Relaxed structures: R-3m Ba3V2O8(0001) on Fd-3m MgAl2O4(111)

2 cells of Ba3V2O8(0001) on 2 of MgAl2O4(111), with [1-210] along [1-10]; the film is strained by −0.9% and −0.9% in the plane and +0.9% along its normal. The learned potential PET-MAD placed the film on the substrate, for up to three pairs of terminations. DFT then relaxed up to 6 Å on each side of the interface, with the rest of the substrate held and the rest of the film rigid, and the same atoms of each slab alone.

The interface (32 Al, 18 Ba, 16 Mg, 112 O and 12 V atoms), relaxed in r2SCAN+rVV10:
190
Lattice="-2.8502 4.9368 0 -8.5507 -4.9368 0 0 0 53.76" pbc="T T F"
Al -5.713 3.282 7.361
Mg -5.799 -3.348 7.74
Mg -2.748 1.707 7.815
O -2.879 -0.136 8.144
O -4.407 2.514 8.15
O -4.177 -2.411 8.162
O -7.181 -2.414 8.442
O -8.531 -0.075 8.445
O -9.865 -2.407 8.487
O -5.688 0.008 8.478
O -2.866 4.926 8.47
Al -8.509 -3.26 9.342
Al -9.927 -0.804 9.341
Al -7.168 -0.848 9.311
Al -4.369 -0.79 9.448
Al -5.72 1.55 9.45
Al -1.313 -0.759 9.475
O -2.849 -1.643 10.236
O -8.523 -1.63 10.42
O -4.382 0.762 10.52
O -7.317 -4.224 10.569
O -5.647 -1.461 10.581
O -1.308 0.702 10.576
O -6.938 0.78 10.583
O -2.896 3.453 10.576
Mg -5.743 -3.316 11.15
Mg -2.808 1.669 11.199
Al -8.542 -4.932 11.752
Al -5.72 -0.011 11.772
Mg -8.552 -1.647 12.313
Mg -2.849 -1.645 12.264
O -8.551 -3.468 12.994
O -10.129 -0.734 12.994
O -6.972 -0.734 12.994
O -4.429 -0.734 12.994
O -1.272 -0.734 12.994
O -5.7 1.469 12.994
O -5.7 -3.291 13.119
O -2.85 1.646 13.119
Al -7.126 -4.114 14.095
Al -5.7 -1.646 14.095
Al -7.126 0.823 14.095
Al -4.275 0.823 14.095
Al -1.425 0.823 14.095
Al -2.85 3.291 14.095
O -5.7 0 15.071
O 0 0 15.071
O -6.972 -2.557 15.196
O -4.429 -2.557 15.196
O -8.551 0.177 15.196
O -2.85 0.177 15.196
O -4.122 2.38 15.196
O -1.578 2.38 15.196
Mg -8.551 -1.646 15.84
Mg -2.85 -1.646 15.84
Al -5.7 -3.291 16.422
Al -2.85 1.646 16.422
Mg -5.7 0 17.004
Mg 0 0 17.004
O -6.972 -4.026 17.648
O -5.701 -1.823 17.648
O -7.279 0.911 17.648
O -4.122 0.911 17.648
O -1.578 0.911 17.648
O -2.85 3.114 17.648
O -8.551 -1.646 17.773
O -2.85 -1.646 17.773
Al -7.126 -2.468 18.749
Al -4.275 -2.468 18.749
Al -8.551 0 18.749
Al -2.85 0 18.749
Al -4.275 2.468 18.749
Al -1.425 2.468 18.749
O -5.7 -3.291 19.725
O -2.85 1.646 19.725
O -8.551 -3.114 19.85
O -9.823 -0.911 19.85
O -7.279 -0.911 19.85
O -4.122 -0.911 19.85
O -1.578 -0.911 19.85
O -5.7 1.822 19.85
Mg -8.547 -4.935 20.483
Mg -5.703 -0.002 20.524
Al -8.553 -1.647 21.092
Al -2.847 -1.644 21.059
Mg -5.731 -3.309 21.642
Mg -2.819 1.664 21.663
O -9.796 -2.365 22.305
O -7.249 -2.351 22.311
O -8.511 -0.166 22.311
O -2.875 -0.187 22.278
O -4.45 2.542 22.278
O -4.161 -2.402 22.358
O -0.001 -0.001 22.402
O -5.688 0.008 22.506
Al -7.143 -0.832 23.393
Al -4.226 -0.83 23.407
Al -1.391 -0.803 23.376
Al -5.683 1.694 23.407
Al -8.55 -3.327 23.465
Al -10.006 -0.805 23.464
O -8.546 -1.643 24.386
O -2.847 -1.643 24.396
O -1.337 0.73 24.429
O -10.053 0.777 24.399
O -2.886 3.413 24.429
O -4.367 0.772 24.532
O -5.707 -1.408 24.656
O -6.926 0.701 24.656
Mg -5.695 -3.285 24.964
Mg -2.785 1.683 25.026
Al -5.489 0.125 25.703
Ba -4.329 4.082 26.54
Ba -7.986 -1.308 26.699
O -5.929 -3.418 27.074
O -4.726 -0.978 27.107
O -6.064 1.344 27.104
O -3.144 1.478 27.077
O -9.025 -3.474 27.694
V -4.566 -2.631 27.689
O -10.378 -1.141 27.713
V -1.955 2.159 28.122
O -4.796 3.811 29.346
O -4.659 -2.689 29.374
O -7.556 -1.06 29.389
Ba -7.36 -4.237 29.515
Ba -4.688 0.595 29.47
O -2.3 1.938 29.76
V -1.847 -1.054 31.036
V -7.541 -1.049 31.078
O -7.54 -2.644 31.662
O -8.948 -0.275 31.659
O -6.138 -0.275 31.659
O -3.247 -0.275 31.659
O -4.69 2.293 31.662
O -3.287 4.661 31.659
Ba -4.693 -2.698 32.237
Ba -1.842 2.239 32.237
Ba -10.392 0.581 33.892
Ba -4.691 0.581 33.892
O -8.945 -1.845 34.467
O -6.135 -1.839 34.468
O -3.244 -1.845 34.467
O -7.545 0.526 34.466
O -1.844 0.526 34.466
O -3.285 3.097 34.468
V -7.541 -1.068 35.07
V -4.691 3.869 35.07
O -7.543 -4.338 36.505
O -4.693 0.599 36.505
Ba -4.691 -2.703 36.641
Ba -1.841 2.234 36.641
O -7.542 -1.07 36.778
O -4.692 3.866 36.778
V -7.542 -4.341 38.213
V -4.692 0.595 38.213
O -8.948 -3.566 38.814
O -10.391 -0.998 38.817
O -4.69 -0.998 38.817
O -8.988 1.37 38.814
O -6.098 1.37 38.814
O -3.287 1.37 38.814
Ba -7.543 -1.053 39.392
Ba -1.843 -1.053 39.392
Ba -7.542 2.226 41.047
Ba -1.841 2.226 41.047
O -7.545 -2.765 41.621
O -8.985 -0.194 41.623
O -6.094 -0.2 41.623
O -3.284 -0.194 41.623
O -0.394 -0.2 41.623
O -4.695 2.171 41.621
V -10.392 0.578 42.209
V -4.691 0.578 42.209
O -4.679 -2.684 43.615
O -1.828 2.253 43.615
Ba -7.546 -1.058 43.831
Ba -1.846 -1.058 43.831
O -10.387 0.581 43.922
O -4.686 0.581 43.922
V -4.691 -2.699 45.329
V -1.84 2.237 45.329
O -9.013 -1.911 45.94
O -6.07 -1.906 45.931
O -3.312 -1.911 45.94
O -7.541 0.643 45.922
O -1.841 0.642 45.922
O -3.22 3.031 45.931
Ba -7.544 -4.342 46.399
Ba -4.693 0.594 46.399

The strained slab of R-3m Ba3V2O8(0001) alone (18 Ba, 48 O and 12 V atoms), relaxed in r2SCAN+rVV10:
78
Lattice="-2.8502 4.9368 0 -8.5507 -4.9368 0 0 0 33.6" pbc="T T F"
Ba -7.561 -1.066 7.047
Ba -1.86 -1.069 7.046
O -9.078 -3.581 7.486
O -6.132 -3.432 7.482
O -10.328 -1.121 7.514
O -4.626 -1.12 7.514
O -6.227 1.356 7.486
O -3.282 1.505 7.478
V -4.713 -2.718 8.1
V -1.864 2.217 8.098
O -7.566 -1.076 9.52
O -1.864 -1.075 9.52
Ba -7.559 -4.343 9.618
Ba -4.706 0.596 9.618
O -7.569 2.183 9.811
O -1.874 2.181 9.81
V -7.561 -1.059 11.233
V -1.861 -1.059 11.233
O -7.559 -2.652 11.823
O -8.967 -0.284 11.82
O -6.156 -0.284 11.82
O -3.266 -0.284 11.82
O -4.709 2.285 11.823
O -3.306 4.653 11.82
Ba -4.712 -2.707 12.398
Ba -1.861 2.23 12.398
Ba -7.56 -4.364 14.053
Ba -4.71 0.572 14.053
O -8.964 -1.854 14.628
O -3.263 -1.854 14.628
O -6.154 -1.848 14.629
O -7.564 0.518 14.627
O -1.863 0.518 14.627
O -3.303 3.089 14.629
V -7.56 -1.076 15.23
V -4.71 3.86 15.23
O -7.562 -4.347 16.666
O -4.712 0.59 16.666
Ba -4.71 -2.711 16.801
Ba -1.86 2.225 16.801
O -7.561 -1.079 16.939
O -4.711 3.858 16.939
V -7.561 -4.35 18.374
V -4.711 0.587 18.374
O -8.967 -3.575 18.975
O -10.41 -1.006 18.978
O -4.709 -1.006 18.978
O -9.007 1.362 18.975
O -6.117 1.362 18.975
O -3.306 1.362 18.975
Ba -7.562 -1.061 19.553
Ba -1.861 -1.061 19.553
Ba -4.71 -2.719 21.208
Ba -1.86 2.218 21.208
O -7.564 -2.774 21.782
O -9.004 -0.202 21.784
O -6.113 -0.208 21.783
O -3.303 -0.202 21.784
O -0.413 -0.208 21.783
O -4.713 2.163 21.782
V -10.411 0.57 22.37
V -4.71 0.57 22.37
O -4.697 -2.692 23.776
O -1.847 2.244 23.776
Ba -7.565 -1.066 23.992
Ba -1.865 -1.066 23.992
O -10.406 0.573 24.083
O -4.705 0.572 24.083
V -4.709 -2.708 25.49
V -1.859 2.229 25.49
O -9.032 -1.919 26.1
O -6.089 -1.915 26.092
O -3.331 -1.919 26.1
O -7.56 0.634 26.083
O -1.86 0.634 26.083
O -3.238 3.022 26.092
Ba -7.562 -4.351 26.56
Ba -4.712 0.586 26.56
